Relaxed surfaces of FeTeP (P21/c)

Miller indices refer to the conventional cell with roughly a = 6.0 Å, b = 5.9 Å, c = 6.0 Å, beta = 113.5°. A slab's termination, or an adsorbate's site, needn't be the most stable one. Unless it was free, the lattice is the bulk crystal's, which may come from another functional.

A (100) slab (8 Fe, 8 P and 8 Te atoms), relaxed in r2SCAN:
24
Lattice="5.9379 0 0 0 6.0321 0 0 0 23.6313" pbc="T T F"
Te 3.648 0.034 7.026
Te 5.259 3.05 7.026
Fe 0.063 0.819 7.958
Fe 2.906 3.835 7.958
P 2.13 1.74 8.245
P 0.839 4.756 8.245
P 5.056 1.328 9.806
P 3.851 4.344 9.806
Fe 3.067 2.289 10.173
Fe 5.84 5.305 10.173
Te 0.737 3.007 10.946
Te 2.232 6.023 10.946
Te 3.706 2.403 12.685
Te 5.201 5.419 12.685
Fe 2.871 0.106 13.458
Fe 0.098 3.122 13.458
P 0.882 1.066 13.825
P 2.087 4.082 13.825
P 3.808 0.654 15.387
P 5.099 3.67 15.387
Fe 5.875 1.575 15.673
Fe 3.032 4.591 15.673
Te 2.29 2.361 16.606
Te 0.679 5.377 16.606

A (001) slab (8 Fe, 8 P and 8 Te atoms), relaxed in r2SCAN:
24
Lattice="5.9379 0 0 0 6.0479 0 0 0 23.7903" pbc="T T F"
Te 2.216 4.151 7.046
P 0.914 1.189 7.503
Fe 5.914 3.069 7.677
Fe 2.796 0.388 8.064
P 3.837 2.353 8.178
Te 5.162 5.458 8.209
Te 0.763 2.96 9.969
P 2.082 6.022 10.041
Fe 3.082 1.938 10.271
Fe 0.1 5.296 10.757
P 5.077 1.221 10.994
Te 3.704 4.297 11.097
Te 2.234 1.751 12.694
P 0.861 4.827 12.797
Fe 5.838 0.752 13.034
Fe 2.855 4.11 13.52
P 3.856 0.026 13.749
Te 5.175 3.088 13.822
Te 0.776 0.59 15.582
P 2.101 3.695 15.613
Fe 3.142 5.66 15.726
Fe 0.024 2.978 16.113
P 5.024 4.859 16.287
Te 3.722 1.897 16.745

A (010) slab (8 Fe, 8 P and 8 Te atoms), relaxed in r2SCAN:
24
Lattice="6.0321 0 0 2.3942 5.5539 0 0 0 24.8994" pbc="T T F"
Te 2.996 1.953 7.113
P 7.189 4.779 7.177
Fe 3.071 4.433 8.063
Fe 5.27 1.07 8.198
Te 5.412 3.614 8.629
P 1.332 0.787 8.874
P 4.31 0.77 10.094
Te 2.414 3.644 10.255
Fe 2.286 1.146 10.87
Fe 6.157 4.421 11.066
Te 6.016 1.916 11.696
P 4.106 4.791 11.836
P 7.122 4.791 13.063
Te 3 1.916 13.203
Fe 3.141 4.421 13.833
Fe 5.302 1.146 14.03
Te 5.43 3.644 14.644
P 1.294 0.77 14.805
P 4.348 0.787 16.026
Te 2.396 3.614 16.27
Fe 2.254 1.07 16.701
Fe 6.087 4.433 16.837
P 4.173 4.779 17.722
Te 6.012 1.953 17.786

A (31-1) slab (24 Fe, 24 P and 24 Te atoms), relaxed in r2SCAN:
72
Lattice="8.4644 0 0 -2.7258 12.3363 0 0 0 26.5486" pbc="T T F"
Te 5.801 2.52 7.366
P 2.837 12.243 7.485
Fe 3.592 0.995 7.849
P 1.478 0.215 7.905
Fe 7.832 1.02 7.934
Te 2.497 3.254 7.886
P 0.203 2.789 9.037
Te 3.762 9.401 8.953
Te 1.486 6.109 9.336
Te -0.051 9.985 9.312
Fe -2.311 11.379 9.361
Fe 2.147 11.482 9.368
P 4.195 12.309 9.548
P 5.633 3.892 9.613
Fe -0.72 4.708 9.677
Fe 3.593 4.786 9.717
Te 6.68 6.969 9.735
P 3.887 1.042 9.96
P 4.403 6.559 10.891
Te 1.575 0.531 10.987
Fe 4.6 2.748 11.185
Fe 0.509 2.85 11.241
P 2.58 3.685 11.231
P 1.427 7.66 11.391
Te 5.691 9.843 11.396
Te 6.815 1.546 11.524
Fe 3.535 8.506 11.495
Fe -0.585 8.589 11.527
P -0.385 4.826 11.774
Te 2.432 10.771 11.829
Te 5.732 4.353 12.821
P 0.119 10.283 12.854
Fe 0.346 6.522 13.018
Fe 4.711 6.666 13.094
P 6.806 7.467 13.069
Te 4.07 1.271 13.283
Te 2.555 5.286 13.266
Fe 6.279 0.034 13.53
P 5.557 11.426 13.48
Fe -0.812 12.227 13.454
Te 0.893 2.204 13.728
P 3.78 8.61 13.695
Te 1.467 8.122 14.719
P 7.01 1.73 14.774
Te -0.19 5.01 15.025
Fe 4.484 10.303 15.022
Fe 0.364 10.387 15.054
Te -1.791 9.05 15.153
P 2.472 11.233 15.158
P 4.045 2.871 15.318
Fe 6.116 3.706 15.307
Fe 2.025 3.808 15.363
Te 5.05 6.025 15.561
P -0.504 12.334 15.658
P 2.738 5.514 16.589
Fe 3.032 1.771 16.832
Te 5.683 11.924 16.813
Fe 7.345 1.849 16.871
P 0.992 2.664 16.935
P -0.296 6.584 17.001
Te 5.139 0.448 17.213
Fe 1.752 7.41 17.181
Fe 6.21 7.514 17.188
Te 3.95 8.908 17.237
P 6.422 3.767 17.512
Te 0.137 9.492 17.595
Fe -1.207 5.537 18.614
P 5.147 6.341 18.643
Te 4.128 3.302 18.663
Fe 3.033 5.562 18.7
P 1.062 6.65 19.064
Te 0.824 4.036 19.183
